Relaxed surfaces of RbAg2Se2 (I4/mmm)

Miller indices refer to the conventional cell with roughly a = 4.3 Å, c = 13.8 Å. A slab's termination, or an adsorbate's site, needn't be the most stable one. Unless it was free, the lattice is the bulk crystal's, which may come from another functional.

A (103) slab with H added as an adsorbate (Ag12HRb6Se12), relaxed in r2SCAN with the first 16 atoms held:
31
Lattice="8.7261 0 0 -2.1815 9.5015 0 0 0 23.8076" pbc="T T F"
Se 0 9.308 7.137
Se 4.363 9.308 7.137
Ag 2.182 2.442 7.25
Ag 6.545 2.442 7.25
Rb 2.182 6.505 7.54
Rb 6.545 6.505 7.54
Se 0 3.696 7.717
Se 4.363 3.696 7.717
Ag 0 0.875 8.195
Ag 4.363 0.875 8.195
Ag 0 9.011 9.839
Ag 4.363 9.011 9.839
Se 0 6.358 10.354
Se 4.363 6.358 10.354
Rb 2.182 3.491 10.654
Rb 6.545 3.491 10.654
Se 4.362 0.646 10.964
Se 0 0.702 11.005
Ag 6.517 7.523 11.443
Ag 2.209 7.493 11.47
Ag 4.364 5.973 13.009
Ag -0.009 6.414 13.064
Se 4.37 3.194 13.5
Rb 6.514 0.331 13.754
Rb 2.219 0.402 13.781
Ag 2.166 4.48 14.091
Ag 6.559 4.507 14.097
Se 2.219 7.079 14.205
Se 6.497 7.107 14.194
Se -0.011 3.041 14.435
H -0.008 3.432 15.851

A (103) slab with H added as an adsorbate (Ag12HRb6Se12), relaxed in r2SCAN with the first 16 atoms held:
31
Lattice="8.7261 0 0 -2.1815 9.5015 0 0 0 23.8076" pbc="T T F"
Se 0 9.308 7.137
Se 4.363 9.308 7.137
Ag 2.182 2.442 7.25
Ag 6.545 2.442 7.25
Rb 2.182 6.505 7.54
Rb 6.545 6.505 7.54
Se 0 3.696 7.717
Se 4.363 3.696 7.717
Ag 0 0.875 8.195
Ag 4.363 0.875 8.195
Ag 0 9.011 9.839
Ag 4.363 9.011 9.839
Se 0 6.358 10.354
Se 4.363 6.358 10.354
Rb 2.182 3.491 10.654
Rb 6.545 3.491 10.654
Se 4.368 0.631 10.938
Se -0.005 0.541 10.985
Ag 2.162 7.566 11.542
Ag 6.543 7.361 11.673
Ag 0.159 5.806 12.88
Ag 4.114 5.807 12.876
Rb 2.181 0.548 13.722
Rb 6.522 0.497 13.81
Se -0.057 3.295 13.769
Se 4.339 3.289 13.754
Ag 6.492 4.667 14.117
Se 2.164 7.178 14.195
Ag 2.14 4.5 14.366
Se 6.528 7.283 14.482
H -0.752 7.341 14.797

A (103) slab with OH added as an adsorbate (Ag12HORb6Se12), relaxed in r2SCAN with the first 16 atoms held:
32
Lattice="8.7261 0 0 -2.1815 9.5015 0 0 0 23.8076" pbc="T T F"
Se 0 9.308 7.137
Se 4.363 9.308 7.137
Ag 2.182 2.442 7.25
Ag 6.545 2.442 7.25
Rb 2.182 6.505 7.54
Rb 6.545 6.505 7.54
Se 0 3.696 7.717
Se 4.363 3.696 7.717
Ag 0 0.875 8.195
Ag 4.363 0.875 8.195
Ag 0 9.011 9.839
Ag 4.363 9.011 9.839
Se 0 6.358 10.354
Se 4.363 6.358 10.354
Rb 2.182 3.491 10.654
Rb 6.545 3.491 10.654
Se 4.363 0.651 10.932
Se -0.002 0.71 10.978
Ag 2.208 7.515 11.448
Ag 6.52 7.542 11.43
Ag 4.368 6.001 13.018
Ag -0.006 6.475 13.06
Se 4.375 3.245 13.598
Rb 2.166 0.534 13.772
Rb 6.558 0.463 13.761
Se 2.212 7.163 14.17
Se 6.509 7.174 14.169
Ag 2.256 4.569 14.261
Ag 6.484 4.585 14.262
Se 0.001 3.637 14.952
O -0.013 1.741 15.23
H -0.015 1.666 16.191

A (103) slab with OH added as an adsorbate (Ag12HORb6Se12), relaxed in r2SCAN with the first 16 atoms held:
32
Lattice="8.7261 0 0 -2.1815 9.5015 0 0 0 23.8076" pbc="T T F"
Se 0 9.308 7.137
Se 4.363 9.308 7.137
Ag 2.182 2.442 7.25
Ag 6.545 2.442 7.25
Rb 2.182 6.505 7.54
Rb 6.545 6.505 7.54
Se 0 3.696 7.717
Se 4.363 3.696 7.717
Ag 0 0.875 8.195
Ag 4.363 0.875 8.195
Ag 0 9.011 9.839
Ag 4.363 9.011 9.839
Se 0 6.358 10.354
Se 4.363 6.358 10.354
Rb 2.182 3.491 10.654
Rb 6.545 3.491 10.654
Se 0.003 0.693 11.181
Se 4.364 0.706 11.329
Ag 6.544 7.525 11.352
Ag 2.185 7.382 11.554
Ag 4.449 6.011 12.979
Ag -0.085 6.06 12.973
Se 4.35 2.391 13.233
Ag 2.309 4.046 13.819
Ag 6.402 3.961 13.842
Rb -0.081 9.373 13.991
Rb 4.448 9.375 13.985
Se 0.02 2.671 14.057
Se 2.187 6.561 14.257
Se 6.548 6.445 14.443
H -0.082 4.295 15.727
O 0.032 3.337 15.812

A (103) slab with H added as an adsorbate (Ag12HRb6Se12), relaxed in r2SCAN with the first 16 atoms held:
31
Lattice="8.7261 0 0 -2.1815 9.5015 0 0 0 23.8076" pbc="T T F"
Se 0 9.308 7.137
Se 4.363 9.308 7.137
Ag 2.182 2.442 7.25
Ag 6.545 2.442 7.25
Rb 2.182 6.505 7.54
Rb 6.545 6.505 7.54
Se 0 3.696 7.717
Se 4.363 3.696 7.717
Ag 0 0.875 8.195
Ag 4.363 0.875 8.195
Ag 0 9.011 9.839
Ag 4.363 9.011 9.839
Se 0 6.358 10.354
Se 4.363 6.358 10.354
Rb 2.182 3.491 10.654
Rb 6.545 3.491 10.654
Se -0.001 0.64 10.966
Se 4.364 0.694 11.005
Ag 2.155 7.512 11.46
Ag 6.571 7.492 11.477
H 4.35 2.407 12.978
Ag 0.004 5.972 13.017
Ag 4.355 6.379 13.064
Se 0.014 3.193 13.496
Rb 2.134 0.315 13.785
Rb 6.607 0.384 13.816
Ag 2.201 4.503 14.091
Ag 6.538 4.468 14.087
Se 2.139 7.104 14.2
Se 6.58 7.069 14.207
Se 4.357 3.054 14.325

A (001) slab with H added as an adsorbate (Ag8HRb4Se8), relaxed in r2SCAN with the first 11 atoms held:
21
Lattice="6.1703 0 0 0 6.1703 0 0 0 29.6764" pbc="T T F"
Rb 0 0 7.109
Se 3.085 0 8.542
Se 0 3.085 8.542
Ag 1.554 1.554 10.133
Ag 4.617 1.554 10.133
Ag 1.554 4.617 10.133
Ag 4.617 4.617 10.133
Se 0 0 11.725
Se 3.085 3.085 11.725
Rb 3.085 0 13.588
Rb 0 3.085 13.588
Se 3.094 3.097 15.524
Se 0.01 6.158 15.559
Ag 4.282 1.189 16.903
Ag 1.892 4.954 16.944
Ag 1.435 1.7 17.145
Ag 4.777 4.476 17.178
Se 3.052 0.033 18.923
Se 0.004 3.083 19.007
H 5.443 1.803 19.156
Rb 3.064 3.144 20.296

A (001) slab with H added as an adsorbate (Ag8HRb4Se8), relaxed in r2SCAN with the first 11 atoms held:
21
Lattice="6.1703 0 0 0 6.1703 0 0 0 29.6764" pbc="T T F"
Rb 0 0 7.109
Se 3.085 0 8.542
Se 0 3.085 8.542
Ag 1.554 1.554 10.133
Ag 4.617 1.554 10.133
Ag 1.554 4.617 10.133
Ag 4.617 4.617 10.133
Se 0 0 11.725
Se 3.085 3.085 11.725
Rb 3.085 0 13.588
Rb 0 3.085 13.588
Se 0 0 15.496
Se 3.085 3.085 15.553
Ag 1.638 1.416 17.061
Ag 4.532 1.416 17.061
Ag 1.638 4.755 17.061
Ag 4.532 4.755 17.061
Se 0 3.085 18.62
Se 3.085 0 18.889
H 0 3.085 20.112
Rb 3.085 3.085 20.091

A (001) slab with OH added as an adsorbate (Ag8HORb4Se8), relaxed in r2SCAN with the first 11 atoms held:
22
Lattice="6.1703 0 0 0 6.1703 0 0 0 29.6764" pbc="T T F"
Rb 0 0 7.109
Se 3.085 0 8.542
Se 0 3.085 8.542
Ag 1.554 1.554 10.133
Ag 4.617 1.554 10.133
Ag 1.554 4.617 10.133
Ag 4.617 4.617 10.133
Se 0 0 11.725
Se 3.085 3.085 11.725
Rb 3.085 0 13.588
Rb 0 3.085 13.588
Se 6.158 0.044 15.53
Se 3.04 3.081 15.492
Ag 1.826 1.24 16.91
Ag 4.596 4.611 17.025
Ag 4.664 1.482 17.15
Ag 1.564 4.543 17.16
Se 0.034 3.051 18.725
Se 3.146 6.11 18.824
H 5.389 4.909 19.896
Rb 3.008 3 20.302
O 5.687 4.059 20.264

A (001) slab with OH added as an adsorbate (Ag8HORb4Se8), relaxed in r2SCAN with the first 11 atoms held:
22
Lattice="6.1703 0 0 0 6.1703 0 0 0 29.6764" pbc="T T F"
Rb 0 0 7.109
Se 3.085 0 8.542
Se 0 3.085 8.542
Ag 1.554 1.554 10.133
Ag 4.617 1.554 10.133
Ag 1.554 4.617 10.133
Ag 4.617 4.617 10.133
Se 0 0 11.725
Se 3.085 3.085 11.725
Rb 3.085 0 13.588
Rb 0 3.085 13.588
Se 6.165 0 15.518
Se 3.104 3.085 15.5
Ag 1.367 1.661 16.978
Ag 1.367 4.509 16.978
Ag 4.589 1.57 17.148
Ag 4.589 4.6 17.148
Se 2.989 0 18.647
Se 6.15 3.085 18.82
H 4.788 0 20.147
Rb 3.075 3.085 20.256
O 3.849 0 20.381
